Relaxed structures: P3121 GaPO4(0001) on I4122 CdAs2(100)

2 cells of GaPO4(0001) on 1 of CdAs2(100), with [1-210] along [001]; the film is strained by −2.9% and −4.7% in the plane and +2.4% along its normal. The learned potential PET-MAD placed the film on the substrate, for up to three pairs of terminations. DFT then relaxed up to 6 Å on each side of the interface, with the rest of the substrate held and the rest of the film rigid, and the same atoms of each slab alone.

The interface (24 As, 12 Cd, 12 Ga, 48 O and 12 P atoms), relaxed in r2SCAN+rVV10:
108
Lattice="4.7008 0 0 0 7.9968 0 0 0 60.48" pbc="T T F"
Cd 0.081 0.507 7.128
As 1.991 2.208 7.217
As 0.592 3.607 8.655
As 2.851 0.548 8.828
As 4.163 2.097 10.224
Cd 2.3 4.062 10.643
Cd 1.089 0.09 10.906
As 4.107 5.995 11.267
As 0.588 4.482 12.765
As 2.938 7.513 12.765
As 1.763 5.998 14.28
Cd 0 0 14.764
Cd 3.526 3.998 14.764
As 1.763 1.999 15.248
As 2.938 0.484 16.764
As 0.588 3.514 16.764
As 4.113 1.999 18.279
Cd 1.175 0 18.763
Cd 2.35 3.998 18.763
As 4.113 5.998 19.247
As 0.588 4.482 20.762
As 2.938 7.513 20.762
As 1.763 5.998 22.277
Cd 0 0 22.761
Cd 3.526 3.998 22.761
As 1.763 1.999 23.245
As 2.938 0.484 24.76
As 0.588 3.514 24.76
As 4.116 1.993 26.27
Cd 2.352 4.002 26.729
Cd 1.208 0.015 26.824
As 4.071 6.029 27.21
As 0.531 4.501 28.736
As 3.023 7.643 28.735
As 1.986 5.962 30.053
Cd 3.619 3.887 30.737
Ga 1.242 7.316 31.847
O 1.809 1.055 31.854
O 4.426 5.288 32.202
O 2.426 3.365 32.434
P 1.795 2.118 32.988
O 4.47 7.59 32.954
P 3.94 6.178 33.299
O 0.354 2.448 33.444
O 2.376 6.337 33.483
O 2.482 1.522 34.241
O 4.473 5.688 34.654
Ga 4.139 1.841 34.899
Ga 1.534 5.769 35.1
O 0.07 0.308 35.648
O 2.333 4.256 35.657
O 4.157 2.848 36.452
O 1.821 6.833 36.541
P 0.911 0.027 36.889
P 3.254 4.011 36.872
O 1.835 1.185 37.257
O 4.186 5.184 37.257
O 2.369 3.753 38.108
O 0.018 7.752 38.108
Ga 1.726 2.197 38.776
Ga 4.077 6.196 38.776
O 0.055 2.445 39.437
O 2.406 6.443 39.437
O 2.599 1.594 40.271
O 0.248 5.593 40.271
P 4.07 1.804 40.645
P 1.719 5.802 40.645
O 4.635 0.427 41.009
O 2.284 4.426 41.009
O 4.28 2.694 41.877
O 1.93 6.692 41.877
Ga 0.872 0.016 42.53
Ga 3.223 4.014 42.53
O 1.915 1.335 43.2
O 4.266 5.333 43.2
O 2.282 3.616 44.047
O 4.633 7.615 44.047
P 1.712 2.242 44.418
P 4.062 6.24 44.418
O 0.232 2.406 44.779
O 2.582 6.404 44.779
O 2.4 1.645 45.646
O 0.049 5.644 45.646
Ga 4.081 1.837 46.294
Ga 1.731 5.835 46.294
O 0.081 0.293 46.935
O 2.432 4.291 46.935
O 4.146 2.812 47.839
O 1.795 6.811 47.839
P 0.914 0.016 48.189
P 3.265 4.014 48.189
O 1.828 1.162 48.553
O 4.128 5.145 48.818
O 2.21 3.665 49.247
O 4.672 7.701 49.355
Ga 1.768 2.13 50.123
Ga 4.074 6.314 50.363
O 0.037 2.042 50.801
O 2.323 5.94 50.981
O 2.592 0.92 51.269
P 4.045 1.003 51.749
O 2.306 3.431 51.66
O 4.561 7.569 51.877
O 0.301 4.892 51.964
P 1.87 4.895 52
Ga 3.853 3.548 52.729
O 4.143 1.795 53.145
O 2.586 4.98 53.371

The strained slab of P3121 GaPO4(0001) alone (12 Ga, 48 O and 12 P atoms), relaxed in r2SCAN+rVV10:
72
Lattice="4.7008 0 0 0 7.9968 0 0 0 35.84" pbc="T T F"
O 0.666 7.66 6.968
O 1.792 2.805 7.275
Ga 1.876 1.01 7.667
O 3.068 7.699 8.114
P 4.581 7.591 8.292
P 1.894 3.443 8.716
O 2.41 4.871 8.703
O 0.425 0.927 8.922
O 0.157 6.409 9.208
O 2.728 2.304 9.404
O 0.532 3.509 9.437
Ga 1.563 5.777 10.249
Ga 4.337 2.125 10.345
O 2.296 4.437 11.233
O 4.502 0.541 11.276
O 1.64 6.961 11.697
O 4.106 2.927 11.981
P 0.812 0.116 12.332
P 3.218 4.081 12.395
O 1.823 1.214 12.759
O 4.174 5.212 12.759
O 2.357 3.781 13.61
O 0.006 7.78 13.61
Ga 1.714 2.226 14.279
Ga 4.065 6.224 14.279
O 0.043 2.473 14.94
O 2.393 6.471 14.94
O 2.586 1.623 15.774
O 0.236 5.621 15.774
P 4.058 1.832 16.148
P 1.707 5.83 16.148
O 4.622 0.456 16.512
O 2.272 4.454 16.512
O 4.268 2.722 17.38
O 1.918 6.72 17.38
Ga 0.86 0.044 18.032
Ga 3.211 4.043 18.032
O 1.903 1.363 18.702
O 4.254 5.362 18.702
O 2.27 3.645 19.549
O 4.62 7.643 19.549
P 1.7 2.27 19.921
P 4.05 6.268 19.921
O 0.219 2.434 20.281
O 2.57 6.433 20.281
O 2.387 1.674 21.148
O 0.037 5.672 21.148
Ga 4.069 1.865 21.796
Ga 1.718 5.863 21.796
O 0.069 0.321 22.437
O 2.419 4.32 22.437
O 4.133 2.841 23.341
O 1.783 6.839 23.341
P 0.902 0.044 23.692
P 3.253 4.042 23.692
O 1.816 1.19 24.055
O 4.116 5.173 24.32
O 2.197 3.693 24.75
O 4.66 7.729 24.857
Ga 1.756 2.158 25.625
Ga 4.061 6.342 25.866
O 0.025 2.07 26.304
O 2.311 5.968 26.483
O 2.58 0.948 26.771
O 2.294 3.459 27.162
P 4.033 1.031 27.251
O 4.549 7.598 27.379
O 0.289 4.921 27.467
P 1.857 4.923 27.502
Ga 3.841 3.576 28.232
O 4.131 1.823 28.647
O 2.574 5.008 28.874
